Relaxed structures from a DFT study of these cases:
- interstitial F in WSi2 (I4/mmm)
- off-center F on W's site in WSi2 (I4/mmm)
- F on Si's site in WSi2 (I4/mmm)

They can include metastable forms and reference structures, such as a clean host or a free molecule. Learned potentials proposed many of the starting structures, and made any amorphous part.

A periodic cell (FSi150W75), relaxed in r2SCAN:
226
Lattice="-16.0581 0 0 0 16.0581 0 8.029 8.029 -11.7061" pbc="T T T"
W -4.791 8.041 -11.685
W -1.601 8.03 -11.703
W 1.601 8.03 -11.703
W 4.791 8.041 -11.685
W -8.029 8.056 -11.7
W -1.602 11.244 -11.705
W 1.602 11.244 -11.705
W -4.8 11.259 -11.694
W 4.8 11.259 -11.694
W -4.812 17.66 -11.704
W -1.603 17.66 -11.705
W 1.603 17.66 -11.705
W 4.812 17.66 -11.704
W -4.803 20.865 -11.694
W -1.603 20.871 -11.703
W 1.603 20.871 -11.703
W 4.803 20.865 -11.694
Si -6.422 9.641 -10.401
Si -3.198 9.639 -10.407
Si 0 9.637 -10.414
Si 3.198 9.639 -10.407
Si 6.422 9.641 -10.401
Si 0 12.848 -10.41
Si -6.425 12.85 -10.415
Si -3.202 12.856 -10.411
Si 3.202 12.856 -10.411
Si 6.425 12.85 -10.415
Si -6.423 16.058 -10.418
Si -3.211 16.058 -10.416
Si 0 16.055 -10.418
Si 3.211 16.058 -10.416
Si 6.423 16.058 -10.418
Si -6.423 19.266 -10.418
Si -3.202 19.261 -10.412
Si 0 19.267 -10.417
Si 3.202 19.261 -10.412
Si 6.423 19.266 -10.418
Si -6.424 22.486 -10.413
Si -3.197 22.476 -10.408
Si 0 22.48 -10.415
Si 3.197 22.476 -10.408
Si 6.424 22.486 -10.413
Si -8.029 8.03 -9.089
Si -4.811 8.029 -9.088
Si -1.603 8.03 -9.09
Si 1.603 8.03 -9.09
Si 4.811 8.029 -9.088
Si -8.029 11.244 -9.093
Si -4.813 11.243 -9.091
Si -1.601 11.246 -9.088
Si 1.601 11.246 -9.088
Si 4.813 11.243 -9.091
Si -8.029 14.454 -9.094
Si -4.82 14.452 -9.094
Si -1.61 14.45 -9.089
Si 1.61 14.45 -9.089
Si 4.82 14.452 -9.094
Si -8.029 17.663 -9.096
Si -4.82 17.664 -9.096
Si -1.606 17.659 -9.094
Si 1.606 17.659 -9.094
Si 4.82 17.664 -9.096
Si -8.029 20.874 -9.102
Si -4.816 20.875 -9.092
Si -1.604 20.875 -9.092
Si 1.604 20.875 -9.092
Si 4.816 20.875 -9.092
W -9.635 6.423 -7.807
W -6.423 6.423 -7.807
W -3.21 6.422 -7.802
W 0 6.421 -7.801
W 3.21 6.422 -7.802
W -9.633 9.634 -7.806
W -6.425 9.634 -7.806
W -3.21 9.634 -7.802
W 0 9.634 -7.803
W 3.21 9.634 -7.802
W -9.631 12.844 -7.806
W -6.427 12.844 -7.806
W -3.222 12.839 -7.812
W 3.222 12.839 -7.812
W 0 12.85 -7.803
W -9.632 16.059 -7.806
W -6.426 16.059 -7.806
W -3.222 16.064 -7.814
W 0 16.058 -7.804
W 3.222 16.064 -7.814
W -9.632 19.272 -7.809
W -6.426 19.272 -7.809
W -3.213 19.272 -7.805
W 0 19.27 -7.806
W 3.213 19.272 -7.805
Si -11.235 4.821 -6.519
Si -8.029 4.817 -6.519
Si -4.823 4.821 -6.519
Si -1.607 4.819 -6.517
Si 1.607 4.819 -6.517
Si -11.239 8.028 -6.517
Si -8.029 8.029 -6.517
Si -4.819 8.028 -6.517
Si -1.605 8.028 -6.514
Si 1.605 8.028 -6.514
Si -11.232 11.234 -6.518
Si -8.029 11.239 -6.516
Si -4.826 11.234 -6.518
Si -1.602 11.243 -6.512
Si 1.602 11.243 -6.512
Si -1.626 14.443 -6.511
Si 1.626 14.443 -6.511
Si -11.228 14.45 -6.523
Si -8.029 14.451 -6.515
Si -4.83 14.45 -6.523
Si -11.233 17.666 -6.519
Si -8.029 17.664 -6.517
Si -4.825 17.666 -6.519
Si -1.619 17.668 -6.527
Si 1.619 17.668 -6.527
Si 0 16.088 -5.266
Si -9.633 6.424 -5.195
Si -6.425 6.424 -5.195
Si -3.216 6.426 -5.193
Si 0 6.423 -5.191
Si 3.216 6.426 -5.193
Si -9.631 9.63 -5.194
Si -6.427 9.63 -5.194
Si -3.22 9.626 -5.195
Si 0 9.633 -5.194
Si 3.22 9.626 -5.195
Si -9.633 12.84 -5.193
Si -6.425 12.84 -5.193
Si -3.231 12.818 -5.215
Si 3.231 12.818 -5.215
Si -9.632 16.058 -5.19
Si -6.427 16.058 -5.19
Si -3.242 16.057 -5.209
Si 3.242 16.057 -5.209
Si -9.631 19.272 -5.194
Si -6.427 19.272 -5.194
Si -3.233 19.289 -5.2
Si 0 19.274 -5.204
Si 3.233 19.289 -5.2
Si 0 12.901 -5.147
W -1.786 14.405 -3.956
W 1.786 14.405 -3.956
W -11.234 4.823 -3.904
W -8.029 4.82 -3.904
W -4.824 4.823 -3.904
W -1.61 4.816 -3.901
W 1.61 4.816 -3.901
W -11.236 8.026 -3.903
W -8.029 8.027 -3.904
W -4.822 8.026 -3.903
W -1.609 8.022 -3.903
W 1.609 8.022 -3.903
W -11.23 11.23 -3.904
W -8.029 11.237 -3.902
W -4.828 11.23 -3.904
W -1.616 11.211 -3.906
W 1.616 11.211 -3.906
W -11.22 14.452 -3.897
W -8.029 14.45 -3.903
W -4.838 14.452 -3.897
W -11.236 17.671 -3.903
W -8.029 17.666 -3.903
W -4.822 17.671 -3.903
W -1.635 17.686 -3.915
W 1.635 17.686 -3.915
F 0 15.084 -3.002
Si -12.824 3.23 -2.618
Si -9.629 3.216 -2.613
Si -6.429 3.216 -2.613
Si -3.234 3.23 -2.618
Si 0 3.275 -2.611
Si -12.842 6.426 -2.614
Si -9.63 6.425 -2.613
Si -6.428 6.425 -2.613
Si -3.216 6.426 -2.614
Si 0 6.426 -2.613
Si -12.842 9.628 -2.614
Si -9.631 9.629 -2.612
Si -6.427 9.629 -2.612
Si -3.217 9.628 -2.614
Si 0 9.619 -2.617
Si 0 12.684 -2.6
Si -12.808 12.82 -2.613
Si -9.63 12.845 -2.613
Si -6.428 12.845 -2.613
Si -3.25 12.82 -2.613
Si -12.848 16.059 -2.608
Si -9.631 16.059 -2.612
Si -6.427 16.059 -2.612
Si -3.21 16.059 -2.608
Si 0 16.654 -2.401
Si -11.22 1.61 -1.286
Si -8.029 1.609 -1.288
Si -4.838 1.61 -1.286
Si -14.442 4.83 -1.283
Si -11.231 4.824 -1.288
Si -8.029 4.819 -1.288
Si -4.827 4.824 -1.288
Si -1.616 4.83 -1.283
Si -14.449 8.026 -1.289
Si -11.237 8.027 -1.289
Si -8.029 8.027 -1.289
Si -4.821 8.027 -1.289
Si -1.609 8.026 -1.289
Si -14.432 11.221 -1.286
Si -11.228 11.232 -1.286
Si -8.029 11.237 -1.289
Si -4.83 11.232 -1.286
Si -1.626 11.221 -1.286
Si -11.228 14.453 -1.287
Si -8.029 14.452 -1.289
Si -4.83 14.453 -1.287
Si -14.321 1.651 -1.231
Si -1.737 1.651 -1.231
Si -14.366 14.416 -1.241
Si -1.692 14.416 -1.241
W 0 3.218 -0.001
W -12.844 6.425 -0.001
W -9.632 6.424 0.001
W -6.426 6.424 0.001
W -3.214 6.425 -0.001
W 0 6.425 -0.002
W 0 9.629 -0.002
W 0 12.845 -0.018

A periodic cell (FSi150W75), relaxed in r2SCAN:
226
Lattice="-16.0581 0 0 0 16.0581 0 8.029 8.029 -11.7061" pbc="T T T"
W -4.802 11.255 -11.691
W 4.807 11.251 -11.692
W -4.797 20.855 -11.689
W 4.803 20.86 -11.691
W -8.052 8.052 -11.413
Si -6.436 9.631 -10.364
Si -3.216 9.638 -10.411
Si -0.001 9.635 -10.42
Si 3.215 9.637 -10.412
Si 6.427 9.631 -10.355
Si -6.421 12.844 -10.411
Si 0 12.842 -10.426
Si 6.421 12.844 -10.412
Si -3.203 12.856 -10.416
Si 3.205 12.853 -10.418
Si -6.423 16.059 -10.419
Si -3.215 16.058 -10.425
Si 0.001 16.057 -10.444
Si 3.216 16.058 -10.426
Si 6.423 16.059 -10.42
Si -6.42 19.273 -10.411
Si -3.2 19.259 -10.415
Si 0 19.274 -10.425
Si 3.202 19.261 -10.416
Si 6.42 19.274 -10.411
Si -6.434 22.492 -10.376
Si -3.215 22.478 -10.411
Si -0.001 22.481 -10.419
Si 3.214 22.48 -10.411
Si 6.427 22.494 -10.364
Si -4.819 8.03 -9.073
Si -1.607 8.029 -9.092
Si 1.605 8.029 -9.092
Si 4.815 8.03 -9.071
Si -8.03 11.243 -9.071
Si -4.818 11.242 -9.083
Si -1.609 11.235 -9.098
Si 1.607 11.235 -9.098
Si 4.816 11.242 -9.083
Si -1.61 14.447 -9.113
Si 1.611 14.447 -9.114
Si -8.029 14.453 -9.092
Si -4.823 14.451 -9.097
Si 4.824 14.451 -9.098
Si -8.029 17.665 -9.092
Si -4.823 17.666 -9.097
Si -1.61 17.668 -9.112
Si 1.611 17.668 -9.113
Si 4.824 17.667 -9.098
Si -8.03 20.877 -9.073
Si -4.818 20.876 -9.083
Si -1.608 20.881 -9.097
Si 1.607 20.881 -9.097
Si 4.816 20.876 -9.083
Si -8.03 8.03 -8.994
W 0 16.058 -7.861
W -9.65 6.408 -7.768
W -6.41 6.41 -7.772
W -3.211 6.424 -7.801
W -0.001 6.425 -7.806
W 3.209 6.424 -7.801
W -3.211 9.634 -7.802
W -0.001 9.633 -7.806
W 3.209 9.634 -7.801
W -9.653 9.653 -7.764
W -6.408 9.65 -7.768
W -9.634 12.849 -7.801
W -6.424 12.849 -7.801
W -3.215 12.843 -7.811
W -0.001 12.841 -7.823
W 3.216 12.842 -7.812
W -9.633 16.059 -7.806
W -6.425 16.059 -7.806
W -3.215 16.059 -7.82
W 3.217 16.059 -7.823
W -9.634 19.269 -7.802
W -6.424 19.269 -7.801
W -3.214 19.273 -7.809
W -0.001 19.273 -7.82
W 3.215 19.273 -7.811
Si -1.627 14.431 -6.553
Si 1.629 14.429 -6.557
Si 1.627 17.685 -6.553
Si -11.239 4.82 -6.508
Si -8.029 4.816 -6.501
Si -4.82 4.82 -6.508
Si -1.607 4.822 -6.521
Si 1.606 4.822 -6.521
Si -11.243 8.029 -6.5
Si -8.03 8.03 -6.489
Si -4.816 8.029 -6.501
Si -1.606 8.029 -6.514
Si 1.605 8.029 -6.514
Si -11.238 11.238 -6.508
Si -8.029 11.243 -6.5
Si -4.82 11.239 -6.508
Si -1.607 11.236 -6.522
Si 1.606 11.235 -6.522
Si -11.235 14.452 -6.522
Si -8.029 14.453 -6.514
Si -4.822 14.452 -6.521
Si -11.236 17.665 -6.522
Si -8.029 17.664 -6.514
Si -4.822 17.665 -6.521
Si -1.625 17.683 -6.549
Si 0.012 16.047 -5.447
Si -9.635 6.423 -5.179
Si -6.423 6.423 -5.179
Si -3.209 6.424 -5.187
Si 0 6.425 -5.192
Si 3.209 6.424 -5.188
Si -9.634 9.634 -5.179
Si -6.423 9.635 -5.179
Si -3.209 9.634 -5.188
Si 0 9.633 -5.192
Si 3.209 9.634 -5.188
Si -9.634 12.849 -5.188
Si -6.424 12.85 -5.188
Si -3.229 12.829 -5.209
Si 0 12.821 -5.218
Si 3.228 12.83 -5.212
Si -9.633 16.059 -5.192
Si -6.425 16.059 -5.192
Si -3.236 16.058 -5.214
Si 3.237 16.058 -5.218
Si -9.634 19.267 -5.188
Si -6.424 19.267 -5.187
Si -3.23 19.288 -5.206
Si 0 19.294 -5.214
Si 3.229 19.287 -5.209
W -1.636 14.423 -3.955
W 1.641 14.417 -3.969
W 1.635 17.694 -3.955
W -11.239 4.82 -3.9
W -8.029 4.813 -3.895
W -4.818 4.818 -3.9
W -1.606 4.815 -3.904
W 1.606 4.816 -3.904
W -11.245 8.029 -3.895
W -8.029 8.029 -3.891
W -4.813 8.029 -3.895
W -1.603 8.029 -3.901
W 1.603 8.029 -3.901
W -11.237 11.237 -3.901
W -8.029 11.245 -3.895
W -4.82 11.239 -3.9
W -1.606 11.244 -3.904
W 1.606 11.242 -3.905
W -11.242 14.452 -3.905
W -8.029 14.455 -3.901
W -4.816 14.452 -3.904
W -11.244 17.664 -3.904
W -8.029 17.661 -3.901
W -4.815 17.664 -3.904
W -1.633 17.691 -3.944
Si -0.013 16.071 -3.235
Si -12.823 3.236 -2.626
Si -9.633 3.21 -2.612
Si -6.425 3.21 -2.612
Si -3.229 3.229 -2.619
Si 0.001 3.18 -2.617
Si -12.848 6.426 -2.612
Si -9.634 6.423 -2.611
Si -6.423 6.423 -2.611
Si -3.21 6.425 -2.612
Si 0 6.421 -2.615
Si -12.847 9.632 -2.612
Si -9.634 9.634 -2.611
Si -6.423 9.634 -2.611
Si -3.21 9.633 -2.612
Si 0 9.639 -2.616
Si -12.815 12.815 -2.634
Si -9.632 12.847 -2.612
Si -6.426 12.848 -2.612
Si -3.236 12.823 -2.626
Si 0.002 12.888 -2.621
Si -12.888 16.056 -2.621
Si -9.639 16.058 -2.616
Si -6.421 16.058 -2.615
Si -3.18 16.057 -2.617
F 0.109 15.95 -1.676
Si -11.242 1.602 -1.29
Si -8.03 1.603 -1.289
Si -4.818 1.602 -1.289
Si -14.336 1.726 -1.265
Si -1.699 1.699 -1.253
Si -14.456 4.821 -1.289
Si -11.238 4.82 -1.287
Si -8.029 4.814 -1.29
Si -4.818 4.818 -1.287
Si -1.602 4.818 -1.289
Si -14.455 8.03 -1.289
Si -11.243 8.029 -1.29
Si -8.028 8.028 -1.294
Si -4.814 8.029 -1.29
Si -1.603 8.03 -1.289
Si -14.455 11.238 -1.29
Si -11.235 11.235 -1.288
Si -8.029 11.243 -1.29
Si -4.82 11.238 -1.287
Si -1.602 11.242 -1.29
Si -14.308 14.308 -1.28
Si -1.726 14.336 -1.265
Si -11.238 14.455 -1.29
Si -8.03 14.455 -1.289
Si -4.821 14.456 -1.289
W -9.648 0 -0.001
W -6.418 0 -0.001
W -9.637 3.208 -0.001
W -6.421 3.208 -0.002
W 0.004 3.196 -0.004
W -12.849 6.422 -0.001
W -9.636 6.422 -0.006
W -6.421 6.421 -0.006
W -3.208 6.421 -0.002
W 0 6.418 -0.001
W -12.849 9.636 -0.001
W -9.635 9.635 -0.005
W -6.422 9.636 -0.006
W -3.208 9.637 -0.001
W 0 9.648 -0.001
W -9.636 12.849 -0.001
W -6.422 12.849 -0.001
W 0.004 12.879 -0.003
W -12.879 16.054 -0.003
W -3.196 16.054 -0.004

A periodic cell (FSi150W74), relaxed in r2SCAN:
225
Lattice="-16.0581 0 0 0 16.0581 0 8.029 8.029 -11.7061" pbc="T T T"
F -8.029 8.029 -10.526
Si -6.318 9.74 -10.451
Si 6.318 9.74 -10.451
Si -6.318 22.376 -10.451
Si 6.318 22.376 -10.451
Si -3.202 9.646 -10.414
Si 0 9.636 -10.419
Si 3.202 9.646 -10.414
Si 0 12.849 -10.417
Si -6.412 12.856 -10.414
Si -3.204 12.854 -10.419
Si 3.204 12.854 -10.419
Si 6.412 12.856 -10.414
Si -6.423 16.058 -10.419
Si -3.209 16.058 -10.417
Si 0 16.058 -10.413
Si 3.209 16.058 -10.417
Si 6.423 16.058 -10.419
Si -6.412 19.26 -10.414
Si -3.204 19.262 -10.419
Si 0 19.267 -10.417
Si 3.204 19.262 -10.419
Si 6.412 19.26 -10.414
Si -3.202 22.47 -10.414
Si 0 22.481 -10.419
Si 3.202 22.47 -10.414
Si -4.833 8.029 -9.112
Si -1.607 8.029 -9.092
Si 1.607 8.029 -9.092
Si 4.833 8.029 -9.112
Si -8.029 11.225 -9.112
Si -1.6 11.245 -9.092
Si 1.6 11.245 -9.092
Si -4.798 11.26 -9.091
Si 4.798 11.26 -9.091
Si -8.029 14.451 -9.092
Si -4.813 14.458 -9.092
Si -1.603 14.455 -9.089
Si 1.603 14.455 -9.089
Si 4.813 14.458 -9.092
Si -8.029 17.665 -9.092
Si -4.813 17.658 -9.092
Si -1.603 17.661 -9.089
Si 1.603 17.661 -9.089
Si 4.813 17.658 -9.092
Si -8.029 20.891 -9.112
Si -4.798 20.856 -9.091
Si -1.6 20.871 -9.092
Si 1.6 20.871 -9.092
Si 4.798 20.856 -9.091
Si -8.029 8.029 -8.854
W -9.638 6.42 -7.817
W -6.42 6.42 -7.817
W -3.212 6.42 -7.804
W 0 6.424 -7.805
W 3.212 6.42 -7.804
W -9.638 9.638 -7.817
W -6.42 9.638 -7.817
W -3.212 9.638 -7.804
W 0 9.635 -7.805
W 3.212 9.638 -7.804
W -9.638 12.846 -7.804
W -6.42 12.846 -7.804
W 0 12.85 -7.8
W -3.206 12.852 -7.802
W 3.206 12.852 -7.802
W -9.635 16.058 -7.805
W -6.424 16.058 -7.805
W -3.209 16.058 -7.8
W 0 16.058 -7.793
W 3.209 16.058 -7.8
W -9.638 19.27 -7.804
W -6.42 19.27 -7.804
W -3.206 19.264 -7.802
W 0 19.267 -7.8
W 3.206 19.264 -7.802
Si -11.25 4.808 -6.513
Si -8.029 4.807 -6.518
Si -4.808 4.808 -6.513
Si -1.606 4.817 -6.514
Si 1.606 4.817 -6.514
Si -11.251 8.029 -6.518
Si -4.807 8.029 -6.518
Si -1.604 8.029 -6.516
Si 1.604 8.029 -6.516
Si -1.606 11.241 -6.514
Si 1.606 11.241 -6.514
Si -11.25 11.25 -6.513
Si -8.029 11.251 -6.518
Si -4.808 11.25 -6.513
Si -11.241 14.452 -6.514
Si -8.029 14.454 -6.516
Si -4.817 14.452 -6.514
Si -1.604 14.454 -6.506
Si 1.604 14.454 -6.506
Si -11.241 17.664 -6.514
Si -8.029 17.663 -6.516
Si -4.817 17.664 -6.514
Si -1.604 17.662 -6.506
Si 1.604 17.662 -6.506
Si -8.029 8.029 -6.439
Si -9.642 6.416 -5.188
Si -6.416 6.416 -5.188
Si -3.21 6.422 -5.191
Si 0 6.423 -5.191
Si 3.21 6.422 -5.191
Si -9.642 9.642 -5.188
Si -6.416 9.642 -5.188
Si -3.21 9.636 -5.191
Si 0 9.635 -5.191
Si 3.21 9.636 -5.191
Si -9.636 12.848 -5.191
Si -6.422 12.848 -5.191
Si 0 12.845 -5.187
Si -3.208 12.85 -5.186
Si 3.208 12.85 -5.186
Si -9.635 16.058 -5.191
Si -6.423 16.058 -5.191
Si -3.213 16.058 -5.187
Si 0 16.058 -5.174
Si 3.213 16.058 -5.187
Si -9.636 19.268 -5.191
Si -6.422 19.268 -5.191
Si -3.208 19.266 -5.186
Si 0 19.271 -5.187
Si 3.208 19.266 -5.186
W -11.24 4.818 -3.904
W -8.029 4.82 -3.905
W -4.818 4.818 -3.904
W -1.607 4.818 -3.904
W 1.607 4.818 -3.904
W -11.238 8.029 -3.905
W -8.029 8.029 -3.901
W -4.82 8.029 -3.905
W -1.606 8.029 -3.902
W 1.606 8.029 -3.902
W -11.24 11.24 -3.904
W -8.029 11.238 -3.905
W -4.818 11.24 -3.904
W -1.607 11.24 -3.904
W 1.607 11.24 -3.904
W -11.24 14.451 -3.904
W -8.029 14.452 -3.902
W -4.818 14.451 -3.904
W -1.602 14.457 -3.887
W 1.602 14.457 -3.887
W -11.24 17.665 -3.904
W -8.029 17.664 -3.902
W -4.818 17.665 -3.904
W -1.602 17.66 -3.887
W 1.602 17.66 -3.887
Si -12.863 3.195 -2.604
Si -9.634 3.212 -2.615
Si -6.424 3.212 -2.615
Si -3.195 3.195 -2.604
Si 0 3.216 -2.606
Si -12.846 6.424 -2.615
Si -9.634 6.424 -2.613
Si -6.424 6.424 -2.613
Si -3.212 6.424 -2.615
Si 0 6.422 -2.614
Si -12.846 9.634 -2.615
Si -9.634 9.634 -2.613
Si -6.424 9.634 -2.613
Si -3.212 9.634 -2.615
Si 0 9.636 -2.614
Si -9.634 12.846 -2.615
Si -6.424 12.846 -2.615
Si 0 12.842 -2.606
Si -12.863 12.863 -2.604
Si -3.195 12.863 -2.604
Si -12.842 16.058 -2.606
Si -9.636 16.058 -2.614
Si -6.422 16.058 -2.614
Si -3.216 16.058 -2.606
Si 0 16.058 -2.593
Si -11.239 1.618 -1.296
Si -8.029 1.608 -1.289
Si -4.819 1.618 -1.296
Si -14.44 4.819 -1.296
Si -11.228 4.83 -1.295
Si -8.029 4.819 -1.289
Si -4.83 4.83 -1.295
Si -1.618 4.819 -1.296
Si -14.45 8.029 -1.289
Si -11.239 8.029 -1.289
Si -8.029 8.029 -1.285
Si -4.819 8.029 -1.289
Si -1.608 8.029 -1.289
Si -14.44 11.239 -1.296
Si -11.228 11.228 -1.295
Si -8.029 11.239 -1.289
Si -4.83 11.228 -1.295
Si -1.618 11.239 -1.296
Si -11.239 14.44 -1.296
Si -8.029 14.45 -1.289
Si -4.819 14.44 -1.296
Si -14.51 1.548 -1.226
Si -1.548 1.548 -1.226
Si -14.51 14.51 -1.226
Si -1.548 14.51 -1.226
W -12.838 0 0.001
W -9.648 0 0.001
W -6.41 0 0.001
W -3.22 0 0.001
W -12.816 3.242 -0.007
W -9.629 3.214 -0.001
W -6.429 3.214 -0.001
W -3.242 3.242 -0.007
W 0 3.22 0.001
W -12.844 6.429 -0.001
W -9.632 6.426 0
W -6.426 6.426 0
W -3.214 6.429 -0.001
W 0 6.41 0.001
W -12.844 9.629 -0.001
W -9.632 9.632 0
W -6.426 9.632 0
W -3.214 9.629 -0.001
W 0 9.648 0.001
W -12.816 12.816 -0.007
W -9.629 12.844 -0.001
W -6.429 12.844 -0.001
W -3.242 12.816 -0.007
W 0 12.838 0.001

A periodic cell (FSi149W75), relaxed in r2SCAN:
225
Lattice="-16.0581 0 0 0 16.0581 0 8.029 8.029 -11.7061" pbc="T T T"
W -7.973 8.085 -11.668
W 4.761 8.085 -11.668
W -4.814 11.244 -11.705
W 1.603 11.244 -11.705
W -4.814 17.661 -11.705
W 1.603 17.661 -11.705
W -7.973 20.819 -11.668
W 4.761 20.819 -11.668
Si 6.423 22.481 -10.537
Si -6.44 9.618 -10.413
Si -3.216 9.631 -10.417
Si 0.004 9.631 -10.417
Si 3.229 9.618 -10.413
Si 6.423 9.627 -10.413
Si -6.427 12.842 -10.417
Si -3.211 12.847 -10.417
Si 0 12.847 -10.417
Si 3.215 12.842 -10.417
Si 6.423 12.844 -10.416
Si -6.427 16.063 -10.417
Si -3.211 16.058 -10.417
Si 0 16.058 -10.417
Si 3.215 16.063 -10.417
Si 6.423 16.061 -10.416
Si -6.44 19.287 -10.413
Si -3.216 19.273 -10.417
Si 0.004 19.273 -10.417
Si 3.229 19.287 -10.413
Si 6.423 19.278 -10.413
Si -6.432 22.481 -10.413
Si -3.214 22.481 -10.416
Si 0.003 22.481 -10.416
Si 3.22 22.481 -10.413
Si -8.04 8.018 -9.104
Si -4.822 8.028 -9.094
Si -1.606 8.029 -9.094
Si 1.61 8.028 -9.094
Si 4.828 8.018 -9.104
Si -8.03 11.237 -9.094
Si -4.818 11.24 -9.096
Si -1.606 11.242 -9.095
Si 1.607 11.24 -9.096
Si 4.818 11.237 -9.094
Si -8.029 14.452 -9.094
Si -4.817 14.452 -9.095
Si -1.606 14.452 -9.093
Si 1.605 14.452 -9.095
Si 4.818 14.452 -9.094
Si -8.03 17.668 -9.094
Si -4.818 17.665 -9.096
Si -1.606 17.663 -9.095
Si 1.607 17.665 -9.096
Si 4.818 17.668 -9.094
Si -8.04 20.887 -9.104
Si -4.822 20.877 -9.094
Si -1.606 20.876 -9.094
Si 1.61 20.877 -9.094
Si 4.828 20.887 -9.104
W -9.635 6.423 -7.816
W -6.419 6.423 -7.792
W -3.21 6.423 -7.802
W -0.002 6.423 -7.802
W 3.207 6.423 -7.792
W -9.635 9.639 -7.792
W -6.419 9.639 -7.8
W -3.21 9.635 -7.803
W -0.002 9.635 -7.803
W 3.207 9.639 -7.8
W -9.635 12.848 -7.802
W -6.423 12.848 -7.803
W -3.215 12.843 -7.811
W 0.004 12.843 -7.811
W 3.211 12.848 -7.803
W -9.635 16.057 -7.802
W -6.423 16.057 -7.803
W -3.215 16.062 -7.811
W 0.004 16.062 -7.811
W 3.211 16.057 -7.803
W -9.635 19.265 -7.792
W -6.419 19.265 -7.8
W -3.21 19.269 -7.803
W -0.002 19.269 -7.803
W 3.207 19.265 -7.8
Si -11.24 4.818 -6.52
Si -8.029 4.818 -6.52
Si -4.819 4.818 -6.514
Si -1.606 4.818 -6.514
Si 1.607 4.818 -6.514
Si -11.24 8.029 -6.52
Si -8.029 8.029 -6.52
Si -4.819 8.029 -6.514
Si -1.606 8.029 -6.514
Si 1.607 8.029 -6.514
Si -11.24 11.239 -6.514
Si -8.029 11.239 -6.514
Si -4.818 11.24 -6.516
Si -1.606 11.241 -6.516
Si 1.607 11.24 -6.516
Si -11.241 14.452 -6.514
Si -8.029 14.452 -6.514
Si -4.817 14.452 -6.516
Si -1.606 14.452 -6.517
Si 1.606 14.452 -6.516
Si -11.24 17.665 -6.514
Si -8.029 17.665 -6.514
Si -4.818 17.665 -6.516
Si -1.606 17.664 -6.516
Si 1.607 17.665 -6.516
Si -9.635 6.423 -5.198
Si -6.422 6.423 -5.192
Si -3.212 6.423 -5.189
Si 0 6.423 -5.189
Si 3.21 6.423 -5.192
Si -9.635 9.636 -5.192
Si -6.43 9.629 -5.194
Si -3.214 9.636 -5.191
Si 0.003 9.636 -5.191
Si 3.218 9.629 -5.194
Si -9.635 12.846 -5.189
Si -6.422 12.844 -5.191
Si 3.21 12.844 -5.191
Si -3.195 12.863 -5.195
Si -0.017 12.863 -5.195
Si -3.195 16.042 -5.195
Si -0.017 16.042 -5.195
Si -9.635 16.059 -5.189
Si -6.422 16.061 -5.191
Si 3.21 16.061 -5.191
Si -9.635 19.268 -5.192
Si -6.43 19.276 -5.194
Si -3.214 19.268 -5.191
Si 0.003 19.268 -5.191
Si 3.218 19.276 -5.194
W -1.606 14.452 -3.955
W -11.239 4.819 -3.902
W -8.031 4.819 -3.902
W -4.818 4.817 -3.902
W -1.606 4.813 -3.9
W 1.606 4.817 -3.902
W -11.239 8.027 -3.902
W -8.031 8.027 -3.902
W -4.818 8.029 -3.902
W -1.606 8.034 -3.9
W 1.606 8.029 -3.902
W -11.241 11.24 -3.902
W -8.029 11.24 -3.902
W -4.824 11.234 -3.907
W -1.606 11.248 -3.897
W 1.613 11.234 -3.907
W -11.245 14.452 -3.9
W -8.024 14.452 -3.9
W -4.811 14.452 -3.897
W 1.599 14.452 -3.897
W -11.241 17.664 -3.902
W -8.029 17.664 -3.902
W -4.824 17.671 -3.907
W -1.606 17.657 -3.897
W 1.613 17.671 -3.907
Si -12.844 3.214 -2.614
Si -9.635 3.211 -2.613
Si -6.425 3.214 -2.614
Si -3.205 3.206 -2.605
Si -0.007 3.206 -2.605
Si -12.847 6.423 -2.613
Si -9.635 6.423 -2.613
Si -6.423 6.423 -2.613
Si -3.21 6.423 -2.611
Si -0.001 6.423 -2.611
Si -12.844 9.633 -2.614
Si -9.635 9.635 -2.613
Si -6.425 9.633 -2.614
Si -3.205 9.641 -2.605
Si -0.007 9.641 -2.605
Si -9.635 12.848 -2.611
Si -3.266 12.792 -2.608
Si 0.054 12.792 -2.608
Si -12.852 12.853 -2.605
Si -6.417 12.853 -2.605
Si -12.852 16.052 -2.605
Si -9.635 16.057 -2.611
Si -6.417 16.052 -2.605
Si -3.266 16.112 -2.608
Si 0.054 16.112 -2.608
F -1.606 14.452 -1.84
Si -1.606 1.525 -1.279
Si -14.436 1.622 -1.283
Si -11.242 1.602 -1.29
Si -8.028 1.602 -1.29
Si -4.834 1.622 -1.283
Si -14.456 4.816 -1.29
Si -11.241 4.817 -1.29
Si -8.029 4.817 -1.29
Si -4.814 4.816 -1.29
Si -1.606 4.81 -1.287
Si -14.456 8.03 -1.29
Si -11.241 8.03 -1.29
Si -8.029 8.03 -1.29
Si -4.814 8.03 -1.29
Si -1.606 8.036 -1.287
Si -14.436 11.224 -1.283
Si -11.242 11.244 -1.29
Si -8.028 11.244 -1.29
Si -4.834 11.224 -1.283
Si -1.606 11.321 -1.279
Si -14.533 14.452 -1.279
Si -11.248 14.452 -1.287
Si -8.022 14.452 -1.287
Si -4.737 14.452 -1.279
W -9.635 -0.001 0
W -9.635 3.211 -0.001
W -3.208 3.222 -0.001
W -0.004 3.222 -0.001
W -12.847 6.423 -0.001
W -9.635 6.423 -0.002
W -6.422 6.423 -0.001
W -3.211 6.423 0
W -0.001 6.423 0
W -9.635 9.636 -0.001
W -3.208 9.625 -0.001
W -0.004 9.625 -0.001
W -9.635 12.847 0
W -12.836 12.85 -0.001
W -6.434 12.85 -0.001
W -12.836 16.054 -0.001
W -6.434 16.054 -0.001
